Relaxed structures: Pnma TlAgTe(001) on R-3m Ba3V2O8(0001)

2 cells of TlAgTe(001) on 3 of Ba3V2O8(0001), with [1-10] along [10-10]; the film is strained by +2.1% and −1.1% in the plane and −1.2% along its normal. The learned potential PET-MAD placed the film on the substrate, for up to three pairs of terminations. DFT then relaxed up to 6 Å on each side of the interface, with the rest of the substrate held and the rest of the film rigid, and the same atoms of each slab alone.

The interface (24 Ag, 27 Ba, 72 O, 24 Te, 24 Tl and 18 V atoms), relaxed in r2SCAN+rVV10:
189
Lattice="0 9.9606 0 -8.6261 -4.9803 0 0 0 57.6" pbc="T T F"
Ba -5.745 -0.002 6.619
Ba -8.62 4.979 6.619
Ba -2.87 4.979 6.619
O -7.123 -2.504 7.082
O -2.897 0.064 7.068
O -7.234 2.442 7.078
O -1.483 2.442 7.078
O -4.248 2.477 7.082
O -5.773 5.044 7.068
O -0.022 5.044 7.068
O -4.359 7.423 7.078
O -1.373 7.457 7.082
V -2.875 1.658 7.669
V -5.75 6.638 7.669
V 0.001 6.638 7.669
O -5.752 -0.006 9.086
O -2.876 4.974 9.086
O -0.001 9.954 9.086
Ba -8.625 -1.654 9.159
Ba -2.874 -1.654 9.159
Ba -5.75 3.327 9.159
O -8.625 1.642 9.381
O -2.874 1.642 9.381
O -5.749 6.622 9.381
V -5.751 0 10.796
V 0 0 10.796
V -2.876 4.98 10.796
O -7.15 -0.808 11.363
O -4.352 -0.808 11.363
O -1.399 -0.808 11.363
O -5.751 1.616 11.363
O 0 1.615 11.363
O -7.227 4.173 11.363
O -4.274 4.173 11.363
O -1.476 4.173 11.363
O -2.875 6.596 11.363
Ba -5.751 -3.32 11.937
Ba -2.875 1.66 11.937
Ba 0 6.64 11.937
Ba -2.875 -1.66 13.569
Ba -5.751 3.32 13.569
Ba 0 3.32 13.569
O -7.227 -4.173 14.143
O -5.751 -1.615 14.143
O -7.15 0.808 14.143
O -4.352 0.808 14.143
O -1.399 0.808 14.143
O -2.875 3.365 14.143
O -4.274 5.788 14.143
O -1.476 5.788 14.143
O 0 8.345 14.143
V -5.751 0 14.726
V 0 0 14.726
V -2.875 4.98 14.726
O -2.875 -1.66 16.171
O -5.751 3.32 16.171
O 0 3.32 16.171
Ba -5.751 -3.32 16.301
Ba -2.875 1.66 16.301
Ba 0 6.64 16.301
O -5.751 0 16.43
O 0 0 16.43
O -2.875 4.98 16.43
V -2.875 -1.66 17.875
V -5.751 3.32 17.875
V 0 3.32 17.875
O -7.227 -2.468 18.458
O -4.274 -2.468 18.458
O -2.875 -0.045 18.458
O -7.15 2.512 18.458
O -4.352 2.512 18.458
O -1.399 2.512 18.458
O -5.751 4.936 18.458
O 0 4.936 18.458
O -1.476 7.493 18.458
Ba -5.751 0 19.032
Ba 0 0 19.032
Ba -2.875 4.98 19.032
Ba -5.751 -3.32 20.664
Ba -2.875 1.66 20.664
Ba 0 6.64 20.664
O -7.227 -0.852 21.238
O -4.274 -0.852 21.238
O -1.476 -0.852 21.238
O -5.751 1.705 21.238
O 0 1.705 21.238
O -7.15 4.128 21.238
O -4.352 4.128 21.238
O -1.399 4.128 21.238
O -2.875 6.685 21.238
V -5.751 3.319 21.811
V -0.002 3.322 21.822
V -2.873 8.3 21.811
O -2.672 1.574 23.224
O -8.472 2 23.205
O -5.896 6.527 23.309
Ba -8.595 -4.96 23.402
Ba -5.759 -0.043 23.394
Ba -2.998 4.955 23.422
O -8.595 -1.615 23.529
O -5.659 3.342 23.512
O -2.921 8.272 23.516
V -2.786 1.589 24.921
V -8.587 1.786 24.885
V -5.853 -3.337 25.014
O -1.394 5.951 25.3
O -4.239 0.86 25.438
O -5.689 -1.722 25.519
O -7.28 0.847 25.452
O -2.773 3.196 25.5
O -1.504 0.695 25.606
O -4.496 5.768 25.621
O -7.293 -3.959 25.713
O -8.525 3.32 25.656
Ba -2.987 -1.725 26.031
Ba -5.559 3.099 26.048
Ba -0.066 3.617 26.096
Tl -0.03 9.918 27.564
Tl -5.117 6.4 28.498
Te -1.808 6.192 28.867
Te -6.048 3.464 29.439
Ag -4.673 1.033 29.829
Ag -0.585 3.933 29.892
Te -6.475 -0.939 30.463
Te -2.067 1.645 30.503
Ag -8.143 1.681 30.516
Ag -3.437 4.374 30.469
Tl -2.968 -1.686 31.251
Tl -7.502 -4.207 31.37
Tl -5.257 2.172 32.553
Tl -0.959 4.617 32.727
Te -4.324 5.514 32.964
Te -0.017 7.955 33.001
Ag -5.936 -1.714 33.118
Ag -1.708 0.856 33.176
Ag -6.594 4.436 34.403
Ag -2.281 6.926 34.403
Te -8.102 -2.968 34.599
Te -3.789 -0.478 34.599
Tl -7.252 0.57 35.136
Tl -2.939 3.06 35.136
Tl -5.095 6.787 36.315
Tl -0.782 9.277 36.315
Te -5.945 3.253 36.853
Te -1.632 5.743 36.853
Ag -4.435 0.696 37.051
Ag -0.122 3.186 37.051
Ag -8.022 1.868 38.274
Ag -3.708 4.358 38.274
Te -6.51 -0.689 38.466
Te -2.197 1.801 38.466
Tl -7.364 -4.222 39.003
Tl -3.051 -1.732 39.003
Tl -5.208 2.006 40.192
Tl -0.895 4.497 40.192
Te -4.357 5.536 40.724
Te -0.044 8.026 40.724
Ag -5.869 -1.862 40.917
Ag -1.556 0.628 40.917
Ag -6.594 4.436 42.14
Ag -2.281 6.926 42.14
Te -8.102 -2.968 42.336
Te -3.789 -0.478 42.336
Tl -7.252 0.57 42.873
Tl -2.939 3.06 42.873
Tl -5.095 6.787 44.051
Tl -0.782 9.277 44.051
Te -5.945 3.253 44.59
Te -1.632 5.743 44.59
Ag -4.435 0.696 44.788
Ag -0.122 3.186 44.788
Ag -8.059 1.937 46.052
Ag -3.746 4.427 46.052
Te -6.477 -0.759 46.249
Te -2.164 1.731 46.249
Tl -7.423 -4.119 46.517
Tl -3.11 -1.629 46.517
Tl -5.223 2.033 47.876
Tl -0.91 4.523 47.876
Te -8.554 2.848 48.685
Te -4.241 5.338 48.685
Ag -5.773 -2.028 48.756
Ag -1.46 0.463 48.756
Ag -6.983 5.116 49.316
Ag -2.67 7.606 49.316
Te -8.333 -2.575 50.206
Te -4.02 -0.085 50.206
Tl -7.146 0.359 50.966
Tl -2.833 2.85 50.966

The strained slab of Pnma TlAgTe(001) alone (24 Ag, 24 Te and 24 Tl atoms), relaxed in r2SCAN+rVV10:
72
Lattice="0 9.9606 0 -8.6261 -4.9803 0 0 0 35.84" pbc="T T F"
Tl -5.02 6.634 6.616
Tl -0.699 9.134 6.628
Te -6.172 3.664 7.303
Te -1.862 6.162 7.296
Ag -4.857 1.415 8.222
Ag -0.551 3.916 8.222
Ag -7.964 1.776 8.746
Ag -3.647 4.274 8.743
Te -6.42 -0.861 8.816
Te -2.103 1.632 8.817
Tl -7.397 -4.168 9.648
Tl -3.086 -1.676 9.646
Tl -5.288 2.155 10.988
Tl -0.974 4.643 10.992
Te -4.337 5.495 11.275
Te -0.025 7.985 11.275
Ag -5.978 -1.677 11.467
Ag -1.663 0.809 11.467
Ag -6.615 4.466 12.731
Ag -2.302 6.956 12.731
Te -8.123 -2.938 12.927
Te -3.81 -0.448 12.927
Tl -7.273 0.6 13.465
Tl -2.96 3.09 13.465
Tl -5.116 6.817 14.643
Tl -0.802 9.307 14.643
Te -5.966 3.283 15.181
Te -1.653 5.774 15.181
Ag -4.456 0.726 15.379
Ag -0.143 3.216 15.379
Ag -8.042 1.898 16.602
Ag -3.729 4.389 16.602
Te -6.531 -0.659 16.795
Te -2.218 1.832 16.795
Tl -7.385 -4.192 17.332
Tl -3.072 -1.702 17.332
Tl -5.229 2.037 18.52
Tl -0.915 4.527 18.52
Te -4.378 5.566 19.052
Te -0.065 8.056 19.052
Ag -5.89 -1.832 19.245
Ag -1.577 0.658 19.245
Ag -6.615 4.466 20.468
Ag -2.302 6.956 20.468
Te -8.123 -2.938 20.664
Te -3.81 -0.448 20.664
Tl -7.273 0.6 21.202
Tl -2.96 3.09 21.202
Tl -5.116 6.817 22.38
Tl -0.802 9.307 22.38
Te -5.966 3.283 22.918
Te -1.653 5.774 22.918
Ag -4.456 0.726 23.116
Ag -0.143 3.216 23.116
Ag -8.08 1.968 24.381
Ag -3.767 4.458 24.381
Te -6.498 -0.729 24.577
Te -2.185 1.761 24.577
Tl -7.444 -4.088 24.845
Tl -3.131 -1.598 24.845
Tl -5.244 2.063 26.204
Tl -0.931 4.554 26.204
Te -8.575 2.878 27.013
Te -4.261 5.368 27.013
Ag -5.794 -1.997 27.084
Ag -1.481 0.493 27.084
Ag -7.004 5.146 27.644
Ag -2.691 7.636 27.644
Te -8.354 -2.544 28.534
Te -4.04 -0.054 28.534
Tl -7.167 0.39 29.294
Tl -2.853 2.88 29.294

The interface (24 Ag, 27 Ba, 72 O, 24 Te, 24 Tl and 18 V atoms), relaxed in r2SCAN+rVV10:
189
Lattice="0 9.9606 0 -8.6261 -4.9803 0 0 0 60.48" pbc="T T F"
Ba -5.745 -0.002 7.488
Ba -8.62 4.979 7.488
Ba -2.87 4.979 7.488
O -7.123 -2.504 7.95
O -2.897 0.064 7.936
O -7.234 2.442 7.946
O -1.483 2.442 7.946
O -4.248 2.477 7.95
O -5.773 5.044 7.936
O -0.022 5.044 7.936
O -4.359 7.423 7.946
O -1.373 7.457 7.95
V -2.875 1.658 8.537
V -5.75 6.638 8.537
V 0.001 6.638 8.537
Ba -8.625 -1.654 10.027
Ba -2.874 -1.654 10.027
O -5.752 -0.006 9.954
Ba -5.75 3.327 10.027
O -2.876 4.974 9.954
O -0.001 9.954 9.954
O -8.625 1.642 10.249
O -2.874 1.642 10.249
O -5.749 6.622 10.249
V -5.751 0 11.664
V 0 0 11.664
V -2.876 4.98 11.664
O -7.15 -0.808 12.231
O -4.352 -0.808 12.231
O -1.399 -0.808 12.231
O -5.751 1.616 12.231
O 0 1.615 12.231
O -7.227 4.173 12.231
O -4.274 4.173 12.231
O -1.476 4.173 12.231
O -2.875 6.596 12.231
Ba -5.751 -3.32 12.806
Ba -2.875 1.66 12.806
Ba 0 6.64 12.806
Ba -2.875 -1.66 14.437
Ba -5.751 3.32 14.437
Ba 0 3.32 14.437
O -7.227 -4.173 15.011
O -5.751 -1.615 15.011
O -7.15 0.808 15.011
O -4.352 0.808 15.011
O -1.399 0.808 15.011
O -2.875 3.365 15.011
O -4.274 5.788 15.011
O -1.476 5.788 15.011
O 0 8.345 15.011
V -5.751 0 15.595
V 0 0 15.595
V -2.875 4.98 15.595
O -2.875 -1.66 17.04
O -5.751 3.32 17.04
O 0 3.32 17.04
Ba -5.751 -3.32 17.169
Ba -2.875 1.66 17.169
Ba 0 6.64 17.169
O -5.751 0 17.298
O 0 0 17.298
O -2.875 4.98 17.298
V -2.875 -1.66 18.743
V -5.751 3.32 18.743
V 0 3.32 18.743
O -7.227 -2.468 19.326
O -4.274 -2.468 19.326
O -2.875 -0.045 19.326
O -7.15 2.512 19.326
O -4.352 2.512 19.326
O -1.399 2.512 19.326
O -5.751 4.936 19.326
O 0 4.936 19.326
O -1.476 7.493 19.326
Ba -5.751 0 19.901
Ba 0 0 19.901
Ba -2.875 4.98 19.901
Ba -5.751 -3.32 21.532
Ba -2.875 1.66 21.532
Ba 0 6.64 21.532
O -7.227 -0.852 22.107
O -4.274 -0.852 22.107
O -1.476 -0.852 22.107
O -5.751 1.705 22.107
O 0 1.705 22.107
O -7.15 4.128 22.107
O -4.352 4.128 22.107
O -1.399 4.128 22.107
O -2.875 6.685 22.107
V -8.625 -1.66 22.677
V -5.752 3.321 22.684
V -2.874 8.3 22.688
O -5.716 -3.212 24.106
O -3.107 1.535 24.126
O -8.32 1.629 24.087
Ba -8.609 -4.971 24.284
Ba -5.728 0.035 24.265
Ba -2.956 4.963 24.258
O -0.024 3.287 24.383
O -5.723 3.381 24.39
O -2.836 8.274 24.398
V -5.728 -3.236 25.808
V -8.527 1.628 25.773
V -2.968 1.616 25.821
O -1.368 5.87 26.209
O -1.57 0.797 26.348
O -2.842 3.242 26.334
O -7.133 -4.02 26.378
O -5.654 -1.649 26.44
O -8.571 3.226 26.366
O -4.38 5.857 26.391
O -7.237 0.765 26.511
O -4.353 0.934 26.574
Ba -0.139 3.286 26.891
Ba -2.673 8.118 26.943
Ba -5.786 3.56 26.958
Tl -5.836 -0.025 28.402
Tl -2.585 2.263 29.238
Te -1.045 5.378 29.991
Te -5.411 2.917 30.484
Ag -0.093 3.092 31.236
Ag -4.325 0.45 31.311
Ag -3.083 4.27 31.588
Ag -7.405 0.847 31.766
Te -5.899 -1.753 31.871
Te -1.54 0.771 31.941
Tl -2.385 7.441 32.444
Tl -6.857 4.985 32.563
Tl -4.595 1.395 34.011
Tl -0.325 3.793 34.033
Te -8.028 2.164 34.249
Te -3.723 4.73 34.283
Ag -5.27 -2.536 34.467
Ag -0.964 -0.084 34.552
Ag -6.004 3.632 35.726
Ag -1.691 6.122 35.726
Te -7.464 -3.745 35.921
Te -3.151 -1.255 35.921
Tl -6.64 -0.221 36.459
Tl -2.327 2.269 36.459
Tl -4.477 5.999 37.637
Tl -0.164 8.489 37.637
Te -5.304 2.478 38.175
Te -0.991 4.968 38.175
Ag -8.157 -2.598 38.373
Ag -3.844 -0.108 38.373
Ag -7.38 1.094 39.597
Ag -3.067 3.584 39.597
Te -5.921 -1.493 39.789
Te -1.608 0.997 39.789
Tl -6.747 4.95 40.326
Tl -2.434 7.44 40.326
Tl -4.593 1.217 41.515
Tl -0.28 3.707 41.515
Te -8.075 2.244 42.046
Te -3.762 4.735 42.046
Ag -5.226 -2.635 42.239
Ag -0.912 -0.145 42.239
Ag -6.004 3.632 43.463
Ag -1.691 6.122 43.463
Te -7.464 -3.745 43.658
Te -3.151 -1.255 43.658
Tl -6.64 -0.221 44.196
Tl -2.327 2.269 44.196
Tl -4.477 5.999 45.374
Tl -0.164 8.489 45.374
Te -5.304 2.478 45.912
Te -0.991 4.968 45.912
Ag -8.157 -2.598 46.11
Ag -3.844 -0.108 46.11
Ag -7.423 1.166 47.335
Ag -3.11 3.656 47.335
Te -5.906 -1.506 47.573
Te -1.593 0.984 47.573
Tl -6.802 5.045 47.754
Tl -2.489 7.535 47.754
Tl -4.581 1.193 49.409
Tl -0.268 3.683 49.409
Ag -5.147 -2.779 49.972
Ag -0.834 -0.289 49.972
Te -7.963 2.06 49.961
Te -3.65 4.55 49.961
Ag -6.402 4.34 50.531
Ag -2.089 6.83 50.531
Te -7.654 -3.427 51.658
Te -3.34 -0.937 51.658
Tl -4.659 6.319 53.001
Tl -0.346 8.809 53.001

The strained slab of Pnma TlAgTe(001) alone (24 Ag, 24 Te and 24 Tl atoms), relaxed in r2SCAN+rVV10:
72
Lattice="0 9.9606 0 -8.6261 -4.9803 0 0 0 38.4" pbc="T T F"
Tl -6.772 0.018 7.224
Tl -2.458 2.506 7.225
Te -5.511 2.823 8.524
Te -1.199 5.315 8.523
Ag -8.566 -1.879 9.576
Ag -4.249 0.609 9.575
Te -5.809 -1.667 10.144
Te -1.495 0.822 10.145
Ag -7.347 1.014 10.126
Ag -3.037 3.513 10.121
Tl -6.756 4.958 10.733
Tl -2.441 7.449 10.734
Tl -4.654 1.356 12.329
Tl -0.341 3.845 12.331
Te -8.061 2.242 12.558
Te -3.748 4.732 12.559
Ag -5.298 -2.521 12.773
Ag -0.986 -0.029 12.775
Ag -6.01 3.644 14.003
Ag -1.697 6.134 14.003
Te -7.47 -3.733 14.198
Te -3.157 -1.243 14.198
Tl -6.646 -0.21 14.736
Tl -2.333 2.28 14.736
Tl -4.483 6.011 15.915
Tl -0.17 8.501 15.915
Te -5.31 2.49 16.453
Te -0.997 4.98 16.453
Ag -8.163 -2.586 16.651
Ag -3.85 -0.096 16.651
Ag -7.385 1.106 17.874
Ag -3.072 3.596 17.874
Te -5.927 -1.482 18.066
Te -1.614 1.008 18.066
Tl -6.753 4.962 18.603
Tl -2.44 7.452 18.603
Tl -4.599 1.228 19.792
Tl -0.286 3.718 19.792
Te -8.081 2.256 20.323
Te -3.768 4.746 20.323
Ag -5.231 -2.623 20.517
Ag -0.918 -0.133 20.517
Ag -6.01 3.644 21.74
Ag -1.697 6.134 21.74
Te -7.47 -3.733 21.935
Te -3.157 -1.243 21.935
Tl -6.646 -0.21 22.473
Tl -2.333 2.28 22.473
Tl -4.483 6.011 23.651
Tl -0.17 8.501 23.651
Te -5.31 2.49 24.19
Te -0.997 4.98 24.19
Ag -8.163 -2.586 24.388
Ag -3.85 -0.096 24.388
Ag -7.429 1.178 25.612
Ag -3.116 3.668 25.612
Te -5.912 -1.494 25.85
Te -1.599 0.996 25.85
Tl -6.808 5.057 26.031
Tl -2.495 7.547 26.031
Tl -4.587 1.205 27.686
Tl -0.274 3.695 27.686
Ag -5.153 -2.768 28.249
Ag -0.84 -0.277 28.249
Te -7.968 2.072 28.239
Te -3.655 4.562 28.239
Ag -6.408 4.352 28.809
Ag -2.095 6.842 28.809
Te -7.659 -3.415 29.935
Te -3.346 -0.925 29.935
Tl -4.665 6.33 31.278
Tl -0.352 8.821 31.278

The interface (24 Ag, 27 Ba, 72 O, 24 Te, 24 Tl and 18 V atoms), relaxed in r2SCAN+rVV10:
189
Lattice="0 9.9606 0 -8.6261 -4.9803 0 0 0 57.6" pbc="T T F"
Ba -5.745 -0.002 7.051
Ba -8.62 4.979 7.051
Ba -2.87 4.979 7.051
O -7.123 -2.504 7.513
O -2.897 0.064 7.5
O -7.234 2.442 7.51
O -1.483 2.442 7.51
O -4.248 2.477 7.513
O -5.773 5.044 7.5
O -0.022 5.044 7.5
O -4.359 7.423 7.51
O -1.373 7.457 7.513
V -2.875 1.658 8.101
V -5.75 6.638 8.101
V 0.001 6.638 8.101
O -5.752 -0.006 9.518
O -2.876 4.974 9.518
O -0.001 9.954 9.518
Ba -8.625 -1.654 9.591
Ba -2.874 -1.654 9.591
Ba -5.75 3.327 9.591
O -8.625 1.642 9.813
O -2.874 1.642 9.813
O -5.749 6.622 9.813
V -5.751 0 11.228
V 0 0 11.228
V -2.876 4.98 11.228
O -7.15 -0.808 11.795
O -4.352 -0.808 11.795
O -1.399 -0.808 11.795
O -5.751 1.616 11.795
O 0 1.615 11.795
O -7.227 4.173 11.795
O -4.274 4.173 11.795
O -1.476 4.173 11.795
O -2.875 6.596 11.795
Ba -5.751 -3.32 12.369
Ba -2.875 1.66 12.369
Ba 0 6.64 12.369
Ba -2.875 -1.66 14.001
Ba -5.751 3.32 14.001
Ba 0 3.32 14.001
O -7.227 -4.173 14.575
O -5.751 -1.615 14.575
O -7.15 0.808 14.575
O -4.352 0.808 14.575
O -1.399 0.808 14.575
O -2.875 3.365 14.575
O -4.274 5.788 14.575
O -1.476 5.788 14.575
O 0 8.345 14.575
V -5.751 0 15.158
V 0 0 15.158
V -2.875 4.98 15.158
O -2.875 -1.66 16.603
O -5.751 3.32 16.603
O 0 3.32 16.603
Ba -5.751 -3.32 16.733
Ba -2.875 1.66 16.733
Ba 0 6.64 16.733
O -5.751 0 16.862
O 0 0 16.862
O -2.875 4.98 16.862
V -2.875 -1.66 18.307
V -5.751 3.32 18.307
V 0 3.32 18.307
O -7.227 -2.468 18.89
O -4.274 -2.468 18.89
O -2.875 -0.045 18.89
O -7.15 2.512 18.89
O -4.352 2.512 18.89
O -1.399 2.512 18.89
O -5.751 4.936 18.89
O 0 4.936 18.89
O -1.476 7.493 18.89
Ba -5.751 0 19.465
Ba 0 0 19.465
Ba -2.875 4.98 19.465
Ba -5.751 -3.32 21.096
Ba -2.875 1.66 21.096
Ba 0 6.64 21.096
O -7.227 -0.852 21.67
O -4.274 -0.852 21.67
O -1.476 -0.852 21.67
O -5.751 1.705 21.67
O 0 1.705 21.67
O -7.15 4.128 21.67
O -4.352 4.128 21.67
O -1.399 4.128 21.67
O -2.875 6.685 21.67
V -8.623 -1.658 22.243
V -5.753 3.318 22.236
V -2.878 8.298 22.244
O -0.061 6.289 23.607
O -5.88 -2.85 23.678
O -2.825 1.512 23.831
Ba -2.761 4.892 23.838
Ba -5.674 0.026 23.881
Ba -0.173 0.136 23.855
O -5.718 3.284 23.932
O -2.858 -1.64 23.952
O -0.114 3.244 23.951
V -5.781 -3.203 25.336
V -8.613 1.569 25.287
V -2.915 1.65 25.543
O -8.598 3.231 25.658
O -4.428 5.807 25.667
O -7.175 -4.033 25.862
O -7.253 0.796 25.937
O -2.8 3.273 26.006
O -1.373 5.84 26.017
O -4.368 1.007 26.11
O -5.672 -1.726 26.255
O -1.566 0.807 26.287
Ba -0.017 3.328 26.441
Ba -5.888 3.482 26.414
Ba -2.746 8.111 26.47
Ag -5.671 -1.707 28.53
Ag -1.366 0.724 28.554
Te -8.58 3.312 28.984
Te -4.264 5.8 28.98
Tl -1.075 5.223 29.213
Tl -4.941 2.074 29.487
Tl -7.062 5.686 30.653
Tl -2.782 8.201 30.77
Te -6.378 -0.514 30.86
Te -2.001 2.007 30.866
Ag -7.864 2.066 31.339
Ag -3.551 4.561 31.343
Ag -8.43 -1.857 32.338
Ag -4.11 0.605 32.31
Te -5.692 3.284 32.739
Te -1.379 5.773 32.748
Tl -4.929 6.893 33.204
Tl -0.572 9.409 33.195
Tl -7.061 0.684 34.367
Tl -2.748 3.174 34.367
Te -7.888 -2.837 34.905
Te -3.575 -0.346 34.905
Ag -6.428 4.538 35.103
Ag -2.115 7.028 35.103
Ag -5.65 -1.731 36.326
Ag -1.337 0.76 36.326
Te -8.505 3.152 36.518
Te -4.192 5.643 36.518
Tl -5.018 2.125 37.056
Tl -0.705 4.615 37.056
Tl -7.177 -4.098 38.244
Tl -2.864 -1.608 38.244
Te -6.346 -0.58 38.776
Te -2.033 1.91 38.776
Ag -7.809 2.011 38.969
Ag -3.496 4.501 38.969
Ag -8.588 -1.683 40.192
Ag -4.275 0.807 40.192
Te -5.735 3.391 40.388
Te -1.422 5.881 40.388
Tl -4.911 6.915 40.925
Tl -0.598 9.405 40.925
Tl -7.061 0.684 42.104
Tl -2.748 3.174 42.104
Te -7.888 -2.837 42.642
Te -3.575 -0.346 42.642
Ag -6.428 4.538 42.84
Ag -2.115 7.028 42.84
Ag -5.65 -1.731 44.063
Ag -1.337 0.76 44.063
Te -8.505 3.152 44.255
Te -4.192 5.643 44.255
Tl -5.018 2.125 44.792
Tl -0.705 4.615 44.792
Tl -7.149 5.803 45.924
Tl -2.836 8.293 45.924
Te -6.38 -0.5 46.463
Te -2.067 1.99 46.463
Ag -7.883 2.111 46.794
Ag -3.57 4.601 46.794
Ag -8.498 -1.821 47.936
Ag -4.185 0.67 47.936
Te -5.689 3.285 48.173
Te -1.375 5.775 48.173
Tl -5.093 -2.743 48.479
Tl -0.78 -0.253 48.479
Ag -6.753 5.095 49.774
Ag -2.439 7.585 49.774
Tl -6.96 0.502 50.144
Tl -2.647 2.993 50.144
Te -7.995 -2.677 50.562
Te -3.682 -0.187 50.562

The strained slab of Pnma TlAgTe(001) alone (24 Ag, 24 Te and 24 Tl atoms), relaxed in r2SCAN+rVV10:
72
Lattice="0 9.9606 0 -8.6261 -4.9803 0 0 0 35.84" pbc="T T F"
Te -8.404 2.997 6.946
Te -4.091 5.487 6.946
Tl -5.123 2.289 7.423
Tl -0.81 4.778 7.427
Ag -5.339 -2.29 7.748
Ag -1.025 0.202 7.744
Tl -6.98 5.531 8.975
Tl -2.665 8.023 8.973
Te -6.395 -0.471 9.345
Te -2.082 2.019 9.343
Ag -7.917 2.142 9.544
Ag -3.606 4.632 9.544
Ag -8.491 -1.824 10.709
Ag -4.175 0.664 10.707
Te -5.719 3.312 11.027
Te -1.407 5.803 11.026
Tl -4.925 6.941 11.568
Tl -0.612 9.43 11.569
Tl -7.062 0.667 12.707
Tl -2.749 3.157 12.707
Te -7.889 -2.854 13.245
Te -3.576 -0.364 13.245
Ag -6.429 4.521 13.443
Ag -2.116 7.011 13.443
Ag -5.652 -1.748 14.666
Ag -1.339 0.742 14.666
Te -8.506 3.135 14.858
Te -4.193 5.625 14.858
Tl -5.019 2.108 15.396
Tl -0.706 4.598 15.396
Tl -7.178 -4.116 16.584
Tl -2.865 -1.625 16.584
Te -6.347 -0.598 17.116
Te -2.034 1.893 17.116
Ag -7.811 1.993 17.309
Ag -3.498 4.483 17.309
Ag -8.589 -1.7 18.532
Ag -4.276 0.79 18.532
Te -5.736 3.374 18.728
Te -1.423 5.864 18.728
Tl -4.912 6.897 19.265
Tl -0.599 9.387 19.265
Tl -7.062 0.667 20.444
Tl -2.749 3.157 20.444
Te -7.889 -2.854 20.982
Te -3.576 -0.364 20.982
Ag -6.429 4.521 21.18
Ag -2.116 7.011 21.18
Ag -5.652 -1.748 22.403
Ag -1.339 0.742 22.403
Te -8.506 3.135 22.596
Te -4.193 5.625 22.596
Tl -5.019 2.108 23.133
Tl -0.706 4.598 23.133
Tl -7.15 5.785 24.265
Tl -2.837 8.275 24.265
Te -6.381 -0.518 24.803
Te -2.068 1.972 24.803
Ag -7.884 2.094 25.135
Ag -3.571 4.584 25.135
Ag -8.499 -1.838 26.276
Ag -4.186 0.652 26.276
Te -5.69 3.267 26.513
Te -1.377 5.758 26.513
Tl -5.095 -2.761 26.819
Tl -0.781 -0.271 26.819
Ag -6.754 5.078 28.114
Ag -2.441 7.568 28.114
Tl -6.961 0.485 28.484
Tl -2.648 2.975 28.484
Te -7.996 -2.695 28.902
Te -3.683 -0.204 28.902
